Relaxed structures from a DFT study of the C2/m CuAl(010) / 7.4 Cl atoms per nm² / C2/m CuAl(010) junction

They can include metastable forms and reference structures, such as a clean host or a free molecule. Learned potentials proposed many of the starting structures, and made any amorphous part.

The stack (Al54Cl5Cu54), relaxed in r2SCAN under constraints:
113
Lattice="6.8544 0 0 0.0053 9.8229 0 0 0 37" pbc="T T F"
Cu 3.427 0 6.5
Cu 1.119 1.068 6.5
Al 5.524 1.531 6.5
Cu 3.307 2.533 6.5
Al 0.811 3.708 6.5
Al 3.43 4.911 6.5
Al 6.049 6.115 6.5
Cu 3.552 7.29 6.5
Al 1.336 8.292 6.5
Cu 5.74 8.754 6.5
Al 0 0 8.533
Al 2.619 1.204 8.533
Cu 0.123 2.378 8.533
Al 4.76 3.381 8.533
Cu 2.31 3.843 8.533
Cu 0.003 4.911 8.533
Cu 4.549 5.98 8.533
Al 2.099 6.442 8.533
Cu 6.737 7.444 8.533
Al 4.241 8.619 8.533
Cu 1.135 1.095 10.55
Al 5.529 1.513 10.537
Cu 3.567 7.289 10.546
Al 1.31 8.301 10.538
Cu 5.707 8.754 10.543
Cu 3.306 2.508 10.56
Al 0.839 3.726 10.575
Al 3.458 4.896 10.562
Al 6.038 6.122 10.594
Cu 3.413 9.805 10.641
Al 4.741 3.332 12.54
Al 2.114 6.349 12.458
Al 6.762 0.041 12.579
Cu 0.151 2.406 12.588
Cu 2.318 3.847 12.637
Cu 6.846 4.887 12.638
Cu 4.56 5.916 12.642
Al 2.581 1.313 12.659
Cu 6.734 7.407 12.657
Al 4.424 8.517 12.664
Cu 2.022 8.755 13.002
Cu 3.343 7.324 14.592
Cu 1.122 0.763 14.716
Al 5.632 1.547 14.681
Cu 3.42 2.512 14.682
Cu 1.121 5.817 14.695
Cu 5.82 8.935 14.749
Cu 3.466 0 14.782
Al 1.095 3.318 14.822
Cu 5.665 4.04 14.775
Al 3.396 4.929 14.841
Al 5.677 6.488 14.922
Al 1.187 8.195 15.515
Al 3.934 8.202 16.811
Al 2.85 1.78 16.88
Cl 1.817 7.878 17.757
Cl 5.168 6.939 18.05
Cl 4.213 0.334 18.054
Cl 0.917 1.567 18.13
Cl 3.65 3.55 18.172
Al 0.988 1.593 20.487
Al 3.651 3.355 20.522
Al 5.463 0.284 21.329
Cu 3.215 5.745 21.444
Cu 5.84 2.76 21.546
Al 1.271 4.08 21.459
Al 5.588 5.171 21.453
Al 0.972 6.762 21.468
Al 3.229 8.398 21.543
Cu 3.124 1.135 21.586
Cu 5.518 7.613 21.63
Cu 0.934 9.233 21.643
Cu 0.068 1.293 23.249
Cu 4.331 4.215 23.545
Al 4.534 1.673 23.598
Cu 2.184 2.68 23.628
Cu 2.01 5.197 23.648
Al 2.204 0.21 23.699
Cu 6.561 6.234 23.707
Al 4.144 6.756 23.671
Cu 1.882 7.674 23.734
Al 6.338 8.761 23.678
Al 6.773 3.716 23.815
Cu 5.483 0.288 25.649
Cu 3.201 1.334 25.733
Al 0.745 1.779 25.736
Cu 5.339 2.804 25.744
Al 2.877 3.957 25.681
Al 5.419 5.19 25.72
Al 1.206 6.355 25.73
Cu 5.592 7.572 25.736
Al 3.374 8.563 25.754
Cu 0.916 9.003 25.753
Al 2.04 0.263 27.757
Al 4.659 1.467 27.757
Cu 2.162 2.641 27.757
Al 6.8 3.644 27.757
Cu 4.35 4.106 27.757
Cu 2.043 5.175 27.757
Cu 6.589 6.243 27.757
Al 4.139 6.705 27.757
Cu 1.923 7.708 27.757
Al 6.281 8.882 27.757
Cu 5.467 0.263 29.789
Cu 3.159 1.331 29.789
Al 0.709 1.794 29.789
Cu 5.347 2.796 29.789
Al 2.851 3.971 29.789
Al 5.47 5.175 29.789
Al 1.234 6.378 29.789
Cu 5.592 7.553 29.789
Al 3.376 8.555 29.789
Cu 0.926 9.018 29.789

The stack (Al54Cl5Cu54), relaxed in r2SCAN under constraints:
113
Lattice="6.8544 0 0 0.0053 9.8229 0 0 0 37" pbc="T T F"
Cu 3.427 0 6.5
Cu 1.119 1.068 6.5
Al 5.524 1.531 6.5
Cu 3.307 2.533 6.5
Al 0.811 3.708 6.5
Al 3.43 4.911 6.5
Al 6.049 6.115 6.5
Cu 3.552 7.29 6.5
Al 1.336 8.292 6.5
Cu 5.74 8.754 6.5
Al 0 0 8.533
Al 2.619 1.204 8.533
Cu 0.123 2.378 8.533
Al 4.76 3.381 8.533
Cu 2.31 3.843 8.533
Cu 0.003 4.911 8.533
Cu 4.549 5.98 8.533
Al 2.099 6.442 8.533
Cu 6.737 7.444 8.533
Al 4.241 8.619 8.533
Cu 1.135 1.087 10.549
Al 5.527 1.513 10.536
Al 1.306 8.294 10.543
Cu 5.707 8.752 10.542
Cu 3.304 2.513 10.556
Al 0.84 3.72 10.561
Al 3.463 4.904 10.574
Al 6.031 6.131 10.608
Cu 3.564 7.291 10.552
Cu 3.413 9.807 10.636
Al 4.736 3.342 12.536
Al 2.129 6.352 12.485
Al 6.75 0.035 12.58
Cu 0.143 2.401 12.57
Cu 2.312 3.846 12.619
Cu 0.01 4.873 12.597
Al 2.578 1.319 12.657
Cu 4.6 5.924 12.717
Cu 6.729 7.394 12.707
Al 4.413 8.535 12.651
Cu 2.015 8.762 12.997
Cu 3.366 7.35 14.581
Cu 1.082 0.786 14.7
Al 5.611 1.576 14.662
Cu 3.401 2.541 14.675
Cu 5.646 4.122 14.733
Cu 1.019 5.84 14.685
Cu 5.78 8.931 14.741
Cu 3.425 0.035 14.791
Al 1.067 3.338 14.804
Al 3.338 4.955 14.827
Al 5.626 6.509 15.294
Al 1.182 8.22 15.473
Al 3.884 8.308 16.777
Al 2.927 1.783 16.876
Cl 5.211 6.866 17.826
Cl 1.841 7.897 17.764
Cl 4.283 0.314 18.101
Cl 0.999 1.596 18.128
Cl 3.762 3.534 18.169
Al 1.076 1.624 20.492
Al 3.739 3.375 20.53
Al 5.552 0.314 21.334
Al 5.676 5.203 21.445
Cu 3.303 5.776 21.434
Cu 5.933 2.792 21.548
Al 1.359 4.114 21.453
Al 1.059 6.794 21.466
Al 3.318 8.424 21.544
Cu 3.21 1.156 21.588
Cu 5.606 7.642 21.629
Cu 1.025 9.264 21.644
Cu 0.154 1.322 23.253
Cu 4.42 4.246 23.539
Al 4.621 1.704 23.598
Cu 2.273 2.709 23.624
Cu 2.099 5.227 23.643
Al 2.292 0.24 23.702
Cu 6.648 6.263 23.703
Al 4.232 6.786 23.67
Cu 1.97 7.703 23.733
Al 6.425 8.788 23.678
Al 0.009 3.747 23.814
Cu 5.571 0.318 25.647
Cu 3.289 1.365 25.733
Al 0.834 1.81 25.736
Cu 5.427 2.834 25.743
Al 2.965 3.987 25.679
Al 5.506 5.22 25.718
Al 1.293 6.384 25.728
Cu 5.679 7.601 25.736
Al 3.462 8.593 25.754
Cu 1.004 9.032 25.752
Al 2.127 0.293 27.756
Al 4.746 1.497 27.756
Cu 2.25 2.672 27.756
Al 0.033 3.674 27.756
Cu 4.438 4.136 27.756
Cu 2.13 5.205 27.756
Cu 6.677 6.273 27.756
Al 4.227 6.735 27.756
Cu 2.01 7.738 27.756
Al 6.368 8.913 27.756
Cu 5.554 0.293 29.789
Cu 3.247 1.362 29.789
Al 0.797 1.824 29.789
Cu 5.435 2.826 29.789
Al 2.938 4.001 29.789
Al 5.557 5.205 29.789
Al 1.322 6.408 29.789
Cu 5.68 7.583 29.789
Al 3.463 8.586 29.789
Cu 1.013 9.048 29.789

The stack (Al54Cl5Cu54), relaxed in r2SCAN under constraints:
113
Lattice="6.8544 0 0 0.0053 9.8229 0 0 0 37" pbc="T T F"
Cu 3.427 0 6.5
Cu 1.119 1.068 6.5
Al 5.524 1.531 6.5
Cu 3.307 2.533 6.5
Al 0.811 3.708 6.5
Al 3.43 4.911 6.5
Al 6.049 6.115 6.5
Cu 3.552 7.29 6.5
Al 1.336 8.292 6.5
Cu 5.74 8.754 6.5
Al 0 0 8.533
Al 2.619 1.204 8.533
Cu 0.123 2.378 8.533
Al 4.76 3.381 8.533
Cu 2.31 3.843 8.533
Cu 0.003 4.911 8.533
Cu 4.549 5.98 8.533
Al 2.099 6.442 8.533
Cu 6.737 7.444 8.533
Al 4.241 8.619 8.533
Al 5.537 1.519 10.528
Cu 3.31 2.517 10.54
Al 1.303 8.287 10.469
Cu 1.152 1.08 10.581
Al 0.836 3.729 10.584
Al 3.446 4.908 10.567
Al 6.033 6.121 10.602
Cu 3.564 7.302 10.556
Cu 5.709 8.762 10.553
Cu 3.42 9.81 10.661
Al 4.763 3.339 12.486
Al 2.114 6.384 12.465
Al 6.74 0.051 12.582
Cu 0.168 2.422 12.6
Cu 6.775 7.435 12.632
Al 2.611 1.424 12.69
Cu 2.319 3.912 12.652
Cu 6.856 4.916 12.668
Cu 4.547 5.858 12.656
Al 4.464 8.427 12.695
Cu 2.123 8.863 12.769
Cu 3.47 2.72 14.642
Cu 3.361 7.128 14.592
Cu 1.072 0.796 14.669
Al 5.6 1.59 14.676
Cu 5.609 4.084 14.745
Cu 1.258 5.687 14.741
Al 5.749 6.49 14.848
Cu 5.769 8.973 14.761
Cu 3.434 9.821 14.753
Al 1.09 3.284 14.872
Al 1.182 8.162 14.973
Al 3.449 4.922 15.791
Al 2.732 1.444 16.555
Al 4.01 8.34 16.573
Cl 3.452 4.941 17.97
Cl 1.19 1.591 18.296
Cl 4.314 1.682 18.275
Cl 2.408 8.114 18.284
Cl 5.531 8.247 18.324
Al 2.757 1.441 19.97
Al 3.944 8.413 19.985
Al 3.346 4.811 21.747
Al 0.724 3.515 21.817
Al 5.672 6.299 21.796
Cu 3.245 9.802 21.826
Cu 0.9 1.026 21.906
Cu 1.157 5.903 21.855
Cu 5.582 8.86 21.942
Al 5.345 1.556 22.015
Cu 3.093 2.504 22.039
Cu 3.358 7.209 21.983
Al 1.15 8.352 21.977
Cu 6.697 4.909 23.894
Al 2.417 1.15 23.976
Cu 6.818 2.396 24.012
Al 4.58 3.386 23.961
Cu 2.136 3.856 23.979
Cu 4.407 5.951 23.988
Cu 6.572 7.419 23.984
Al 4.095 8.614 23.959
Al 6.678 9.821 23.997
Al 1.976 6.45 24.112
Cu 0.958 1.07 26.024
Al 5.355 1.526 26.035
Cu 3.13 2.512 26.017
Al 0.671 3.729 26.013
Al 3.295 4.893 26.023
Al 5.897 6.103 26.013
Cu 3.413 7.295 26.033
Al 1.174 8.305 26.028
Cu 5.57 8.746 26.024
Cu 3.273 9.816 26.016
Al 2.462 1.201 28.061
Cu 6.82 2.376 28.061
Al 4.603 3.378 28.061
Cu 2.153 3.84 28.061
Cu 6.7 4.909 28.061
Cu 4.392 5.977 28.061
Al 1.942 6.439 28.061
Cu 6.58 7.442 28.061
Al 4.084 8.616 28.061
Al 6.703 9.82 28.061
Cu 0.962 1.066 30.094
Al 5.367 1.528 30.094
Cu 3.15 2.53 30.094
Al 0.654 3.705 30.094
Al 3.273 4.909 30.094
Al 5.892 6.112 30.094
Cu 3.395 7.287 30.094
Al 1.179 8.289 30.094
Cu 5.583 8.752 30.094
Cu 3.275 9.82 30.094

The stack (Al54Cl5Cu54), relaxed in r2SCAN under constraints:
113
Lattice="6.8544 0 0 0.0053 9.8229 0 0 0 37" pbc="T T F"
Cu 3.427 0 6.5
Cu 1.119 1.068 6.5
Al 5.524 1.531 6.5
Cu 3.307 2.533 6.5
Al 0.811 3.708 6.5
Al 3.43 4.911 6.5
Al 6.049 6.115 6.5
Cu 3.552 7.29 6.5
Al 1.336 8.292 6.5
Cu 5.74 8.754 6.5
Al 0 0 8.533
Al 2.619 1.204 8.533
Cu 0.123 2.378 8.533
Al 4.76 3.381 8.533
Cu 2.31 3.843 8.533
Cu 0.003 4.911 8.533
Cu 4.549 5.98 8.533
Al 2.099 6.442 8.533
Cu 6.737 7.444 8.533
Al 4.241 8.619 8.533
Cu 3.32 2.524 10.545
Al 1.318 8.291 10.454
Cu 5.735 8.773 10.549
Cu 1.138 1.083 10.563
Al 5.54 1.518 10.556
Al 0.826 3.721 10.588
Al 3.442 4.914 10.559
Al 6.034 6.123 10.598
Cu 3.571 7.302 10.573
Cu 3.425 9.813 10.645
Al 4.761 3.345 12.549
Al 6.791 0.056 12.647
Al 2.607 1.387 12.636
Cu 0.174 2.424 12.634
Cu 2.334 3.875 12.607
Cu 4.55 5.898 12.634
Al 2.13 6.364 12.568
Cu 6.788 7.444 12.608
Cu 0.017 4.928 12.684
Al 4.496 8.488 12.662
Cu 2.148 8.826 12.749
Cu 3.46 0.025 14.707
Cu 1.177 0.898 14.731
Al 5.648 1.559 14.742
Cu 3.424 2.504 14.695
Cu 3.403 7.349 14.653
Al 1.125 3.363 14.847
Cu 5.679 4.032 14.792
Al 3.429 4.918 14.844
Al 5.73 6.477 14.799
Cu 5.706 8.949 14.805
Cu 1.169 5.795 14.881
Al 1.159 8.25 14.963
Al 2.466 1.462 16.902
Al 4.015 8.043 16.893
Cl 4.143 2.302 17.967
Cl 2.386 9.229 18.004
Cl 3.374 6.092 18.097
Cl 5.73 8.56 18.085
Cl 0.793 2.309 18.244
Al 3.359 6.267 20.387
Al 1.106 2.202 20.601
Al 5.603 0.619 21.283
Al 3.486 3.812 21.422
Cu 1.19 4.617 21.379
Al 5.704 5.468 21.422
Al 1.119 7.137 21.458
Cu 5.626 7.917 21.543
Cu 3.229 1.377 21.563
Al 3.366 8.75 21.563
Cu 1.08 9.663 21.613
Cu 5.876 3.08 21.653
Cu 0.177 1.596 23.33
Cu 2.269 5.51 23.53
Al 4.658 1.943 23.586
Cu 2.361 2.99 23.617
Cu 4.591 4.521 23.622
Cu 6.757 6.519 23.622
Al 4.326 7.059 23.647
Al 6.502 9.039 23.616
Al 2.33 0.534 23.717
Al 0.17 4.043 23.742
Cu 2.068 7.987 23.691
Cu 5.685 0.594 25.62
Cu 3.397 1.656 25.727
Al 0.937 2.107 25.745
Cu 5.531 3.114 25.69
Al 3.069 4.295 25.655
Al 5.659 5.5 25.705
Al 1.408 6.655 25.678
Cu 5.783 7.884 25.699
Al 3.569 8.881 25.723
Cu 1.11 9.293 25.71
Al 2.246 0.58 27.728
Al 4.865 1.784 27.728
Cu 2.368 2.958 27.728
Al 0.152 3.961 27.728
Cu 4.556 4.423 27.728
Cu 2.249 5.491 27.728
Cu 6.795 6.56 27.728
Al 4.345 7.022 27.728
Cu 2.129 8.024 27.728
Al 6.487 9.199 27.728
Cu 5.673 0.58 29.761
Cu 3.365 1.648 29.761
Al 0.915 2.111 29.761
Cu 5.553 3.113 29.761
Al 3.057 4.288 29.761
Al 5.676 5.491 29.761
Al 1.44 6.695 29.761
Cu 5.798 7.87 29.761
Al 3.582 8.872 29.761
Cu 1.132 9.334 29.761

The stack (Al54Cl5Cu54), relaxed in r2SCAN under constraints:
113
Lattice="6.8544 0 0 0.0053 9.8229 0 0 0 37" pbc="T T F"
Cu 3.427 0 6.5
Cu 1.119 1.068 6.5
Al 5.524 1.531 6.5
Cu 3.307 2.533 6.5
Al 0.811 3.708 6.5
Al 3.43 4.911 6.5
Al 6.049 6.115 6.5
Cu 3.552 7.29 6.5
Al 1.336 8.292 6.5
Cu 5.74 8.754 6.5
Al 0 0 8.533
Al 2.619 1.204 8.533
Cu 0.123 2.378 8.533
Al 4.76 3.381 8.533
Cu 2.31 3.843 8.533
Cu 0.003 4.911 8.533
Cu 4.549 5.98 8.533
Al 2.099 6.442 8.533
Cu 6.737 7.444 8.533
Al 4.241 8.619 8.533
Al 5.54 1.525 10.549
Cu 3.563 7.298 10.545
Al 1.306 8.291 10.465
Cu 5.719 8.762 10.537
Cu 1.147 1.09 10.563
Cu 3.309 2.513 10.55
Al 0.823 3.73 10.593
Al 3.449 4.9 10.563
Al 6.027 6.113 10.609
Cu 3.42 9.807 10.656
Al 4.745 3.322 12.536
Al 2.114 6.371 12.464
Al 6.767 0.045 12.581
Cu 0.163 2.422 12.627
Cu 2.317 3.903 12.633
Cu 6.782 7.432 12.609
Al 2.598 1.4 12.672
Cu 6.831 4.9 12.725
Cu 4.523 5.85 12.655
Al 4.478 8.432 12.655
Cu 2.129 8.821 12.778
Cu 1.138 0.812 14.63
Cu 3.39 7.246 14.627
Cu 3.478 0.013 14.668
Al 5.62 1.52 14.704
Cu 3.435 2.563 14.664
Cu 1.248 5.744 14.723
Cu 5.77 8.938 14.736
Cu 5.638 3.994 14.835
Al 5.754 6.453 14.785
Al 1.124 3.278 14.885
Al 1.187 8.201 15.037
Al 3.421 4.935 15.464
Al 4.111 8.45 16.649
Al 5.418 3.572 17.148
Cl 3.642 4.797 17.846
Cl 5.107 1.69 18.136
Cl 2.293 8.783 18.104
Cl 5.518 7.906 18.178
Cl 0.225 4.498 18.345
Al 2.433 8.468 20.41
Al 0.136 4.326 20.739
Al 4.655 2.727 21.32
Al 2.506 5.983 21.444
Al 4.742 7.589 21.409
Cu 0.198 6.733 21.474
Al 0.165 9.26 21.507
Cu 4.649 0.203 21.612
Al 2.407 1.078 21.628
Cu 2.306 3.529 21.607
Cu 0.12 1.956 21.67
Cu 4.867 5.195 21.696
Cu 6.058 3.718 23.372
Al 3.689 4.067 23.643
Cu 1.381 5.12 23.636
Cu 1.291 7.64 23.582
Cu 1.087 0.296 23.739
Al 5.524 1.336 23.664
Cu 3.609 6.649 23.651
Cu 5.777 8.635 23.652
Al 3.348 9.182 23.694
Al 1.362 2.666 23.756
Al 6.037 6.159 23.8
Cu 4.799 0.182 25.745
Cu 4.704 2.716 25.662
Cu 4.548 5.239 25.74
Al 2.085 6.414 25.693
Al 4.672 7.624 25.743
Al 0.423 8.779 25.718
Al 2.585 1.18 25.766
Cu 0.127 1.599 25.752
Cu 2.414 3.778 25.77
Al 6.81 4.231 25.787
Cu 1.137 0.321 27.769
Al 5.495 1.496 27.769
Al 1.259 2.699 27.769
Al 3.878 3.903 27.769
Cu 1.382 5.078 27.769
Al 6.02 6.08 27.769
Cu 3.57 6.542 27.769
Cu 1.262 7.611 27.769
Cu 5.809 8.679 27.769
Al 3.359 9.141 27.769
Cu 4.806 0.166 29.801
Al 2.59 1.169 29.801
Cu 0.14 1.631 29.801
Cu 4.687 2.699 29.801
Cu 2.379 3.768 29.801
Al 6.783 4.23 29.801
Cu 4.567 5.232 29.801
Al 2.07 6.407 29.801
Al 4.689 7.611 29.801
Al 0.454 8.814 29.801

The stack (Al54Cl5Cu54), relaxed in r2SCAN under constraints:
113
Lattice="6.8544 0 0 0.0053 9.8229 0 0 0 37" pbc="T T F"
Cu 3.427 0 6.5
Cu 1.119 1.068 6.5
Al 5.524 1.531 6.5
Cu 3.307 2.533 6.5
Al 0.811 3.708 6.5
Al 3.43 4.911 6.5
Al 6.049 6.115 6.5
Cu 3.552 7.29 6.5
Al 1.336 8.292 6.5
Cu 5.74 8.754 6.5
Al 0 0 8.533
Al 2.619 1.204 8.533
Cu 0.123 2.378 8.533
Al 4.76 3.381 8.533
Cu 2.31 3.843 8.533
Cu 0.003 4.911 8.533
Cu 4.549 5.98 8.533
Al 2.099 6.442 8.533
Cu 6.737 7.444 8.533
Al 4.241 8.619 8.533
Al 5.544 1.525 10.547
Cu 3.314 2.516 10.543
Cu 3.567 7.3 10.547
Al 1.311 8.293 10.461
Cu 5.723 8.765 10.54
Cu 1.151 1.09 10.565
Al 0.829 3.729 10.592
Al 3.452 4.903 10.563
Al 6.029 6.115 10.607
Cu 3.426 9.809 10.656
Al 4.755 3.321 12.525
Al 2.128 6.379 12.474
Al 6.765 0.049 12.585
Cu 0.171 2.428 12.636
Cu 2.33 3.91 12.632
Cu 6.794 7.439 12.6
Al 2.602 1.41 12.663
Cu 6.852 4.91 12.711
Cu 4.534 5.843 12.661
Al 4.487 8.419 12.662
Cu 2.137 8.831 12.769
Cu 3.502 0.023 14.637
Cu 1.154 0.798 14.622
Cu 3.468 2.559 14.647
Cu 3.407 7.234 14.65
Al 5.644 1.519 14.73
Cu 1.281 5.719 14.733
Cu 5.685 3.994 14.797
Al 5.78 6.454 14.775
Cu 5.784 8.935 14.758
Al 1.161 3.258 14.888
Al 1.201 8.184 15.017
Al 3.471 4.91 15.467
Al 4.133 8.493 16.63
Al 5.626 3.644 17.119
Cl 3.773 4.734 17.847
Cl 5.484 1.736 18.098
Cl 2.416 9.021 18.09
Cl 5.55 7.892 18.242
Cl 0.385 4.72 18.266
Al 2.646 8.752 20.424
Al 0.413 4.64 20.669
Al 5.121 7.835 20.76
Al 4.919 3.023 21.267
Al 2.829 6.258 21.346
Cu 0.52 7.061 21.396
Al 0.375 9.589 21.44
Cu 4.834 0.384 21.502
Al 2.658 1.379 21.549
Cu 2.569 3.815 21.515
Cu 0.397 2.281 21.582
Cu 5.177 5.559 21.622
Cu 6.321 4.007 23.274
Al 5.785 1.6 23.536
Al 3.96 4.403 23.534
Cu 1.655 5.425 23.529
Cu 1.57 7.948 23.49
Cu 6.029 8.905 23.547
Cu 3.896 6.965 23.554
Al 3.603 9.487 23.632
Cu 1.339 0.6 23.66
Al 1.637 2.97 23.672
Al 6.318 6.455 23.724
Cu 4.975 3.017 25.546
Al 2.36 6.714 25.593
Al 4.945 7.925 25.643
Al 0.691 9.076 25.624
Cu 5.07 0.487 25.653
Al 2.85 1.483 25.676
Cu 0.387 1.902 25.653
Cu 2.695 4.085 25.67
Al 0.233 4.533 25.689
Cu 4.826 5.537 25.655
Cu 1.413 0.624 27.673
Al 5.771 1.799 27.673
Al 1.536 3.002 27.673
Al 4.155 4.206 27.673
Cu 1.659 5.381 27.673
Al 6.296 6.383 27.673
Cu 3.846 6.845 27.673
Cu 1.539 7.914 27.673
Cu 6.085 8.982 27.673
Al 3.635 9.444 27.673
Cu 5.083 0.469 29.705
Al 2.867 1.472 29.705
Cu 0.416 1.934 29.705
Cu 4.963 3.002 29.705
Cu 2.655 4.071 29.705
Al 0.205 4.533 29.705
Cu 4.843 5.535 29.705
Al 2.347 6.71 29.705
Al 4.966 7.914 29.705
Al 0.73 9.117 29.705

The stack (Al53Cl5Cu53), relaxed in r2SCAN under constraints:
111
Lattice="6.8544 0 0 0.0053 9.8229 0 0 0 37" pbc="T T F"
Cu 3.427 0 6.5
Cu 1.119 1.068 6.5
Al 5.524 1.531 6.5
Cu 3.307 2.533 6.5
Al 0.811 3.708 6.5
Al 3.43 4.911 6.5
Al 6.049 6.115 6.5
Cu 3.552 7.29 6.5
Al 1.336 8.292 6.5
Cu 5.74 8.754 6.5
Al 0 0 8.533
Al 2.619 1.204 8.533
Cu 0.123 2.378 8.533
Al 4.76 3.381 8.533
Cu 2.31 3.843 8.533
Cu 0.003 4.911 8.533
Cu 4.549 5.98 8.533
Al 2.099 6.442 8.533
Cu 6.737 7.444 8.533
Al 4.241 8.619 8.533
Al 5.531 1.513 10.545
Cu 3.291 2.516 10.55
Cu 3.425 0 10.587
Cu 1.137 1.068 10.57
Al 0.828 3.725 10.594
Al 3.431 4.911 10.567
Al 6.04 6.088 10.588
Cu 3.56 7.305 10.555
Al 1.322 8.302 10.551
Cu 5.715 8.748 10.561
Al 4.739 3.345 12.467
Al 2.124 6.483 12.488
Al 2.612 1.232 12.635
Cu 0.152 2.391 12.613
Cu 2.325 3.894 12.636
Cu 4.552 5.93 12.621
Cu 6.692 7.421 12.602
Al 4.237 8.59 12.634
Al 6.853 9.808 12.591
Cu 0.019 4.912 12.717
Cu 1.098 0.914 14.642
Al 5.548 1.483 14.611
Cu 3.394 2.607 14.629
Cu 5.543 3.96 14.694
Cu 1.408 5.806 14.734
Cu 3.517 7.223 14.673
Al 1.27 8.272 14.661
Cu 5.71 8.843 14.671
Cu 3.376 9.784 14.709
Al 1.074 3.414 14.838
Al 5.848 6.366 14.822
Al 3.487 4.891 15.664
Al 2.658 1.451 16.609
Al 4.264 8.549 16.731
Cl 4.388 0.736 17.972
Cl 3.722 4.66 18.042
Cl 1.191 1.874 18.116
Cl 5.703 7.425 18.173
Cl 2.547 7.794 18.182
Al 3.969 6.475 19.451
Al 0.694 1.573 21.43
Al 3.021 3.013 21.444
Cu 5.198 1.908 21.474
Al 5.637 4.302 21.462
Cu 5.422 6.788 21.524
Cu 3.096 7.863 21.548
Cu 2.975 0.583 21.605
Cu 3.258 5.396 21.592
Al 1.004 6.337 21.621
Cu 0.783 8.854 21.59
Al 5.17 9.29 21.618
Cu 6.487 2.946 23.525
Cu 6.605 0.44 23.621
Cu 1.918 1.91 23.645
Cu 4.197 4.035 23.612
Al 1.756 4.479 23.552
Cu 6.374 5.467 23.632
Al 3.918 6.687 23.621
Al 6.506 7.862 23.611
Al 2.241 9.074 23.586
Al 4.351 1.422 23.729
Al 0.424 1.758 25.647
Al 5.659 4.134 25.641
Cu 3.196 5.346 25.648
Cu 3.058 7.866 25.645
Cu 2.914 0.568 25.661
Al 3.035 2.969 25.659
Al 0.972 6.333 25.656
Cu 5.375 6.787 25.658
Cu 0.76 8.936 25.655
Al 5.156 9.376 25.654
Cu 6.6 0.418 27.69
Al 4.383 1.42 27.69
Cu 1.933 1.882 27.69
Cu 6.48 2.951 27.69
Cu 4.172 4.019 27.69
Al 1.722 4.481 27.69
Cu 6.36 5.484 27.69
Al 3.864 6.659 27.69
Al 6.483 7.862 27.69
Al 2.247 9.066 27.69
Cu 2.93 0.572 29.723
Al 0.434 1.747 29.723
Al 3.053 2.951 29.723
Al 5.672 4.154 29.723
Cu 3.175 5.329 29.723
Al 0.959 6.332 29.723
Cu 5.363 6.794 29.723
Cu 3.056 7.862 29.723
Cu 0.748 8.931 29.723
Al 5.152 9.393 29.723

The stack (Al54Cl5Cu54), relaxed in r2SCAN under constraints:
113
Lattice="6.8544 0 0 0.0053 9.8229 0 0 0 37" pbc="T T F"
Cu 3.427 0 6.5
Cu 1.119 1.068 6.5
Al 5.524 1.531 6.5
Cu 3.307 2.533 6.5
Al 0.811 3.708 6.5
Al 3.43 4.911 6.5
Al 6.049 6.115 6.5
Cu 3.552 7.29 6.5
Al 1.336 8.292 6.5
Cu 5.74 8.754 6.5
Al 0 0 8.533
Al 2.619 1.204 8.533
Cu 0.123 2.378 8.533
Al 4.76 3.381 8.533
Cu 2.31 3.843 8.533
Cu 0.003 4.911 8.533
Cu 4.549 5.98 8.533
Al 2.099 6.442 8.533
Cu 6.737 7.444 8.533
Al 4.241 8.619 8.533
Al 5.533 1.509 10.521
Cu 3.306 2.504 10.547
Cu 3.571 7.293 10.545
Cu 1.148 1.094 10.554
Al 0.826 3.748 10.566
Al 3.46 4.902 10.568
Al 6.034 6.127 10.618
Al 1.308 8.307 10.57
Cu 5.702 8.743 10.569
Cu 3.423 9.8 10.644
Al 2.11 6.369 12.418
Al 4.731 3.316 12.486
Al 6.752 0.056 12.561
Cu 0.16 2.414 12.556
Cu 2.308 3.865 12.6
Al 2.603 1.315 12.665
Cu 6.835 4.884 12.67
Cu 4.542 5.892 12.699
Cu 6.725 7.411 12.705
Al 4.406 8.482 12.732
Cu 1.982 8.753 13.126
Cu 1.129 5.936 14.638
Cu 3.291 7.235 14.642
Cu 1.119 0.874 14.677
Al 5.604 1.606 14.662
Cu 3.356 2.621 14.66
Cu 5.476 4.106 14.698
Cu 3.498 0.044 14.766
Al 1.013 3.425 14.774
Cu 5.985 8.981 14.768
Al 5.64 6.535 14.985
Al 3.262 4.946 15.514
Al 1.321 8.298 15.682
Al 4.36 8.509 16.6
Al 3.067 1.331 16.763
Cl 2.886 4.934 17.823
Cl 6.25 5.35 17.809
Cl 1.295 8.089 17.974
Cl 1.375 1.636 18.104
Cl 4.763 2.084 18.112
Al 4.577 5.818 19.08
Al 3.465 8.439 19.057
Al 4.259 2.131 20.456
Al 1.602 0.85 20.958
Al 6.593 3.543 21.111
Cu 4.117 7.107 21.069
Cu 3.937 9.662 21.148
Cu 2.137 3.194 21.181
Cu 4.294 4.503 21.214
Cu 6.444 6.132 21.182
Cu 1.792 8.177 21.159
Al 6.199 8.675 21.216
Al 2.052 5.649 21.267
Al 5.455 0.768 23.048
Cu 0.739 2.243 23.127
Cu 3.026 1.2 23.16
Cu 0.605 4.76 23.24
Al 4.965 5.945 23.189
Al 0.705 7.161 23.217
Al 3.328 8.345 23.183
Cu 0.845 9.561 23.197
Cu 5.305 3.314 23.276
Al 2.873 3.801 23.399
Al 1.583 1.066 25.225
Al 4.21 2.221 25.24
Cu 4.167 7.172 25.234
Cu 1.854 8.247 25.24
Al 6.254 8.714 25.235
Cu 4.024 9.68 25.236
Al 6.813 3.44 25.258
Cu 4.305 4.64 25.286
Al 2.067 5.663 25.268
Cu 6.457 6.093 25.251
Al 5.501 0.724 27.289
Cu 3.051 1.186 27.289
Cu 0.743 2.255 27.289
Cu 5.29 3.323 27.289
Al 2.84 3.785 27.289
Cu 0.624 4.788 27.289
Al 4.981 5.962 27.289
Al 0.746 7.166 27.289
Al 3.365 8.37 27.289
Cu 0.869 9.544 27.289
Al 1.552 1.051 29.322
Al 4.171 2.255 29.322
Al 6.79 3.458 29.322
Cu 4.293 4.633 29.322
Al 2.077 5.635 29.322
Cu 6.481 6.098 29.322
Cu 4.173 7.166 29.322
Cu 1.866 8.235 29.322
Al 6.27 8.697 29.322
Cu 4.053 9.699 29.322
